Relaxed structures: Pbcn W2C(010) on P-3m1 Mg3Sb2(0001)

3 cells of W2C(010) on 4 of Mg3Sb2(0001), with [100] along [11-20]; the film is strained by +1.4% and −3.1% in the plane and +1.2% along its normal. The learned potential PET-MAD placed the film on the substrate, for up to three pairs of terminations. DFT then relaxed up to 6 Å on each side of the interface, with the rest of the substrate held and the rest of the film rigid, and the same atoms of each slab alone.

The interface (24 C, 48 Mg, 32 Sb and 48 W atoms), relaxed in r2SCAN+rVV10:
152
Lattice="4.5591 0 0 0 15.793 0 0 0 53.76" pbc="T T F"
Mg 2.277 1.322 7.273
Mg 4.557 5.27 7.273
Mg 2.277 9.219 7.273
Mg 4.557 13.167 7.273
Sb 4.557 2.638 7.985
Sb 2.278 6.586 7.985
Sb 4.557 10.534 7.985
Sb 2.278 14.483 7.985
Mg 0.008 0.003 9.721
Mg 2.287 3.952 9.721
Mg 0.008 7.9 9.721
Mg 2.287 11.848 9.721
Sb 2.28 1.315 11.31
Sb 0.001 5.263 11.31
Sb 2.28 9.211 11.31
Sb 0.001 13.16 11.31
Mg 0 2.632 12.315
Mg 2.28 6.58 12.315
Mg 0 10.529 12.315
Mg 2.28 14.477 12.315
Mg 2.28 1.316 14.233
Mg 0 5.264 14.233
Mg 2.28 9.213 14.233
Mg 0 13.161 14.233
Sb 0 2.632 15.238
Sb 2.28 6.58 15.238
Sb 0 10.529 15.238
Sb 2.28 14.477 15.238
Mg 0 0 16.876
Mg 2.28 3.948 16.876
Mg 0 7.897 16.876
Mg 2.28 11.845 16.876
Sb 2.28 1.316 18.513
Sb 0 5.264 18.513
Sb 2.28 9.213 18.513
Sb 0 13.161 18.513
Mg 0 2.632 19.518
Mg 2.28 6.58 19.518
Mg 0 10.529 19.518
Mg 2.28 14.477 19.518
Mg 2.28 1.316 21.436
Mg 0 5.264 21.436
Mg 2.28 9.213 21.436
Mg 0 13.161 21.436
Sb 0 2.632 22.441
Sb 2.28 6.58 22.441
Sb 0 10.529 22.441
Sb 2.28 14.477 22.441
Mg 0 0 24.079
Mg 2.28 3.948 24.079
Mg 0 7.897 24.079
Mg 2.28 11.845 24.079
Sb 2.28 1.316 25.716
Sb 0 5.264 25.716
Sb 2.28 9.213 25.716
Sb 0 13.161 25.716
Mg 0 2.632 26.722
Mg 2.28 6.58 26.722
Mg 0 10.529 26.722
Mg 2.28 14.477 26.722
Mg 2.28 1.316 28.639
Mg 0 5.264 28.639
Mg 2.28 9.213 28.639
Mg 0 13.161 28.639
Sb 2.269 6.563 29.521
Sb 4.528 2.655 29.648
Sb 4.548 10.548 29.673
Sb 2.328 14.493 29.773
Mg 4.489 7.766 31.041
Mg 0.13 0.129 31.069
Mg 2.177 3.671 31.441
Mg 2.322 11.202 31.539
Sb 4.534 5.293 32.577
Sb 2.128 8.634 32.752
Sb 1.796 1.197 33.365
Mg 3.145 14.424 33.447
Sb 0.789 12.551 33.481
Mg 4.262 3.008 34.041
Mg 2.242 5.713 34.084
Mg 4.42 8.348 34.158
C 3.251 4.265 35.574
C 3.344 9.645 35.582
C 3.344 14.8 35.594
W 4.532 0.639 35.841
W 4.488 5.896 35.807
W 2.156 7.99 35.816
W 4.544 11.227 35.842
W 2.115 2.611 35.864
W 2.115 13.196 35.887
C 3.329 6.931 37.137
C 3.342 1.646 37.158
W 4.521 3.411 37.163
W 2.124 5.194 37.178
W 4.542 8.664 37.18
W 2.132 10.465 37.159
C 3.349 12.189 37.164
W 4.529 13.939 37.209
W 2.143 15.696 37.199
C 1.051 4.291 38.743
C 1.055 9.562 38.745
W 4.428 0.793 38.783
W 2.242 2.53 38.772
W 4.421 6.052 38.761
W 2.238 7.802 38.774
W 4.43 11.324 38.782
W 2.252 13.06 38.794
C 1.059 14.824 38.768
C 1.053 1.668 40.257
W 4.449 3.421 40.272
W 2.22 5.172 40.266
C 1.054 6.925 40.251
W 4.444 8.679 40.27
W 2.218 10.432 40.276
C 1.058 12.187 40.261
W 4.452 13.945 40.284
W 2.222 15.706 40.283
W 4.51 0.779 41.834
W 2.16 2.545 41.833
C 3.335 4.296 41.832
W 4.51 6.044 41.834
W 2.16 7.81 41.833
C 3.335 9.56 41.832
W 4.51 11.308 41.834
W 2.16 13.074 41.833
C 3.335 14.824 41.832
C 3.336 1.661 43.333
W 4.508 3.428 43.323
W 2.159 5.16 43.322
C 3.336 6.925 43.333
W 4.508 8.692 43.323
W 2.159 10.424 43.322
C 3.336 12.19 43.333
W 4.508 13.957 43.323
W 2.159 15.689 43.322
W 4.385 0.756 44.938
W 2.28 2.564 44.934
C 1.054 4.292 44.92
W 4.385 6.02 44.938
W 2.28 7.829 44.934
C 1.054 9.556 44.92
W 4.385 11.284 44.938
W 2.28 13.093 44.934
C 1.054 14.821 44.92
W 2.255 0.062 46.191
W 4.407 3.259 46.188
W 2.255 5.327 46.191
W 4.407 8.524 46.188
W 2.255 10.591 46.191
W 4.407 13.788 46.188
C 1.058 1.665 46.531
C 1.058 6.929 46.531
C 1.058 12.194 46.531

The strained slab of Pbcn W2C(010) alone (24 C and 48 W atoms), relaxed in r2SCAN+rVV10:
72
Lattice="4.5591 0 0 0 15.793 0 0 0 24" pbc="T T F"
C 3.329 4.298 6.535
C 3.329 9.562 6.535
C 3.329 14.826 6.535
W 4.549 0.632 6.866
W 2.109 2.699 6.865
W 4.549 5.896 6.866
W 2.109 7.964 6.865
W 4.549 11.161 6.866
W 2.109 13.228 6.865
C 3.329 1.666 8.098
W 4.544 3.401 8.105
W 2.115 5.195 8.105
C 3.329 6.93 8.098
W 4.544 8.665 8.105
W 2.115 10.459 8.105
C 3.329 12.194 8.098
W 4.544 13.93 8.105
W 2.115 15.723 8.105
W 4.414 0.816 9.727
W 2.244 2.516 9.727
C 1.05 4.298 9.694
W 4.414 6.08 9.727
W 2.244 7.78 9.727
C 1.05 9.562 9.694
W 4.414 11.344 9.727
W 2.244 13.044 9.727
C 1.05 14.827 9.694
C 1.05 1.666 11.21
W 4.444 3.426 11.227
W 2.214 5.17 11.227
C 1.05 6.93 11.21
W 4.444 8.69 11.227
W 2.214 10.434 11.227
C 1.05 12.194 11.21
W 4.444 13.955 11.227
W 2.214 15.699 11.227
W 4.505 0.783 12.783
W 2.155 2.549 12.782
C 3.329 4.299 12.781
W 4.505 6.047 12.783
W 2.155 7.813 12.782
C 3.329 9.563 12.781
W 4.505 11.311 12.783
W 2.155 13.077 12.782
C 3.329 14.828 12.781
C 3.331 1.664 14.282
W 4.503 3.431 14.272
W 2.153 5.164 14.271
C 3.331 6.929 14.282
W 4.503 8.696 14.272
W 2.153 10.428 14.271
C 3.331 12.193 14.282
W 4.503 13.96 14.272
W 2.153 15.692 14.271
W 4.38 0.759 15.888
W 2.274 2.568 15.883
C 1.048 4.295 15.869
W 4.38 6.023 15.888
W 2.274 7.832 15.883
C 1.048 9.56 15.869
W 4.38 11.288 15.888
W 2.274 13.096 15.883
C 1.048 14.824 15.869
W 2.249 0.066 17.14
W 4.401 3.263 17.137
W 2.249 5.33 17.14
W 4.401 8.527 17.137
W 2.249 10.594 17.14
W 4.401 13.791 17.137
C 1.053 1.668 17.48
C 1.053 6.933 17.48
C 1.053 12.197 17.48

The interface (24 C, 48 Mg, 32 Sb and 48 W atoms), relaxed in r2SCAN+rVV10:
152
Lattice="4.5591 0 0 0 15.793 0 0 0 53.76" pbc="T T F"
Mg 2.277 1.322 7.275
Mg 4.557 5.27 7.275
Mg 2.277 9.219 7.275
Mg 4.557 13.167 7.275
Sb 4.557 2.638 7.987
Sb 2.278 6.586 7.987
Sb 4.557 10.534 7.987
Sb 2.278 14.483 7.987
Mg 0.008 0.003 9.723
Mg 2.287 3.952 9.723
Mg 0.008 7.9 9.723
Mg 2.287 11.848 9.723
Sb 2.28 1.315 11.312
Sb 0.001 5.263 11.312
Sb 2.28 9.211 11.312
Sb 0.001 13.16 11.312
Mg 0 2.632 12.317
Mg 2.28 6.58 12.317
Mg 0 10.529 12.317
Mg 2.28 14.477 12.317
Mg 2.28 1.316 14.235
Mg 0 5.264 14.235
Mg 2.28 9.213 14.235
Mg 0 13.161 14.235
Sb 0 2.632 15.24
Sb 2.28 6.58 15.24
Sb 0 10.529 15.24
Sb 2.28 14.477 15.24
Mg 0 0 16.878
Mg 2.28 3.948 16.878
Mg 0 7.897 16.878
Mg 2.28 11.845 16.878
Sb 2.28 1.316 18.515
Sb 0 5.264 18.515
Sb 2.28 9.213 18.515
Sb 0 13.161 18.515
Mg 0 2.632 19.521
Mg 2.28 6.58 19.521
Mg 0 10.529 19.521
Mg 2.28 14.477 19.521
Mg 2.28 1.316 21.438
Mg 0 5.264 21.438
Mg 2.28 9.213 21.438
Mg 0 13.161 21.438
Sb 0 2.632 22.444
Sb 2.28 6.58 22.444
Sb 0 10.529 22.444
Sb 2.28 14.477 22.444
Mg 0 0 24.081
Mg 2.28 3.948 24.081
Mg 0 7.897 24.081
Mg 2.28 11.845 24.081
Sb 2.28 1.316 25.718
Sb 0 5.264 25.718
Sb 2.28 9.213 25.718
Sb 0 13.161 25.718
Mg 0 2.632 26.724
Mg 2.28 6.58 26.724
Mg 0 10.529 26.724
Mg 2.28 14.477 26.724
Mg 2.28 1.316 28.641
Mg 0 5.264 28.641
Mg 2.28 9.213 28.641
Mg 0 13.161 28.641
Sb 0.004 10.522 29.522
Sb 4.528 2.638 29.733
Sb 2.322 6.601 29.673
Sb 2.303 14.5 29.696
Mg 2.183 4.024 30.994
Mg 2.266 11.752 31.047
Mg 0.271 7.601 31.556
Mg 0.017 14.923 31.592
Sb 2.523 9.337 32.575
Sb 0.045 12.332 32.867
Sb 1.417 0.64 33.548
Sb 0.774 4.993 33.538
Mg 3.443 2.718 33.565
Mg 2.485 7.193 34.182
Mg 0.286 9.515 34.157
Mg 2.287 13.174 34.179
C 3.624 3.093 35.691
C 3.696 8.36 35.663
C 3.699 13.768 35.672
W 2.609 4.845 35.827
W 2.631 10.159 35.783
W 0.066 11.93 35.761
W 0.135 1.391 35.889
W 0.095 6.587 35.86
W 2.694 15.508 35.853
C 1.35 11.027 37.206
C 1.393 0.477 37.286
W 0.195 3.978 37.344
C 1.379 5.718 37.272
W 2.511 7.492 37.282
W 0.194 9.275 37.295
W 2.525 12.766 37.273
W 0.238 14.53 37.318
W 2.53 2.238 37.375
W 0.205 1.368 38.821
W 2.547 4.861 38.808
W 0.2 6.64 38.792
C 1.371 8.39 38.797
W 2.541 10.131 38.773
W 0.214 11.894 38.794
C 1.393 13.632 38.816
W 2.56 15.376 38.807
C 1.367 3.126 38.85
W 2.489 7.497 40.349
W 0.255 9.275 40.346
C 3.658 0.475 40.386
W 2.495 2.22 40.369
W 0.257 4.023 40.37
C 3.651 5.761 40.375
C 3.651 11.007 40.363
W 2.494 12.742 40.357
W 0.265 14.529 40.359
W 0.266 1.37 41.883
C 3.655 3.116 41.864
W 2.483 4.861 41.882
W 0.266 6.634 41.883
C 3.655 8.381 41.864
W 2.483 10.126 41.882
W 0.266 11.899 41.883
C 3.655 13.645 41.864
W 2.483 15.39 41.882
C 1.375 0.486 43.423
W 2.541 2.23 43.416
W 0.209 4.004 43.415
C 1.375 5.75 43.423
W 2.541 7.495 43.416
W 0.209 9.268 43.415
C 1.375 11.014 43.423
W 2.541 12.759 43.416
W 0.209 14.533 43.415
W 2.532 4.85 44.948
W 2.532 10.115 44.948
W 2.532 15.379 44.948
W 0.218 1.378 44.95
C 1.374 3.115 44.956
W 0.218 6.642 44.95
C 1.374 8.38 44.956
W 0.218 11.907 44.95
C 1.374 13.644 44.956
W 2.689 2.207 46.334
W 0.058 4.021 46.333
W 2.689 7.471 46.334
W 0.058 9.286 46.333
W 2.689 12.735 46.334
W 0.058 14.55 46.333
C 3.655 0.483 46.607
C 3.655 5.748 46.607
C 3.655 11.012 46.607

The strained slab of Pbcn W2C(010) alone (24 C and 48 W atoms), relaxed in r2SCAN+rVV10:
72
Lattice="4.5591 0 0 0 15.793 0 0 0 24" pbc="T T F"
C 3.744 3.093 6.463
C 3.744 8.358 6.463
C 3.744 13.622 6.463
W 0.114 1.347 6.752
W 2.816 4.84 6.752
W 0.114 6.611 6.752
W 2.816 10.104 6.752
W 0.114 11.876 6.752
W 2.816 15.369 6.752
C 1.465 0.462 8.112
C 1.465 5.726 8.112
C 1.465 10.99 8.112
W 2.654 2.181 8.205
W 0.277 4.006 8.204
W 2.654 7.446 8.205
W 0.277 9.27 8.204
W 2.654 12.71 8.205
W 0.277 14.535 8.204
W 0.294 1.353 9.676
C 1.465 3.094 9.683
W 2.637 4.834 9.676
W 0.294 6.618 9.676
C 1.465 8.358 9.683
W 2.636 10.098 9.675
W 0.294 11.882 9.676
C 1.465 13.622 9.683
W 2.637 15.362 9.675
W 2.58 2.203 11.24
W 0.351 3.985 11.24
W 2.58 7.467 11.24
W 0.351 9.249 11.24
W 2.58 12.732 11.24
W 0.351 14.513 11.24
C 3.745 0.462 11.251
C 3.745 5.726 11.251
C 3.745 10.99 11.251
C 3.745 3.094 12.745
C 3.745 8.359 12.745
C 3.745 13.623 12.745
W 0.356 1.348 12.764
W 2.573 4.839 12.762
W 0.356 6.612 12.764
W 2.573 10.103 12.762
W 0.356 11.876 12.764
W 2.573 15.368 12.762
C 1.465 0.464 14.303
W 2.631 2.208 14.296
W 0.299 3.982 14.295
C 1.465 5.728 14.303
W 2.631 7.473 14.296
W 0.299 9.246 14.295
C 1.465 10.992 14.303
W 2.631 12.737 14.296
W 0.299 14.511 14.295
W 0.308 1.356 15.83
C 1.464 3.093 15.837
W 2.622 4.828 15.828
W 0.308 6.62 15.83
C 1.464 8.358 15.837
W 2.622 10.093 15.828
W 0.308 11.884 15.83
C 1.464 13.622 15.837
W 2.622 15.357 15.828
W 2.779 2.184 17.214
W 0.147 3.999 17.213
W 2.779 7.449 17.214
W 0.147 9.264 17.213
W 2.779 12.713 17.214
W 0.147 14.528 17.213
C 3.744 0.461 17.487
C 3.744 5.726 17.487
C 3.744 10.99 17.487
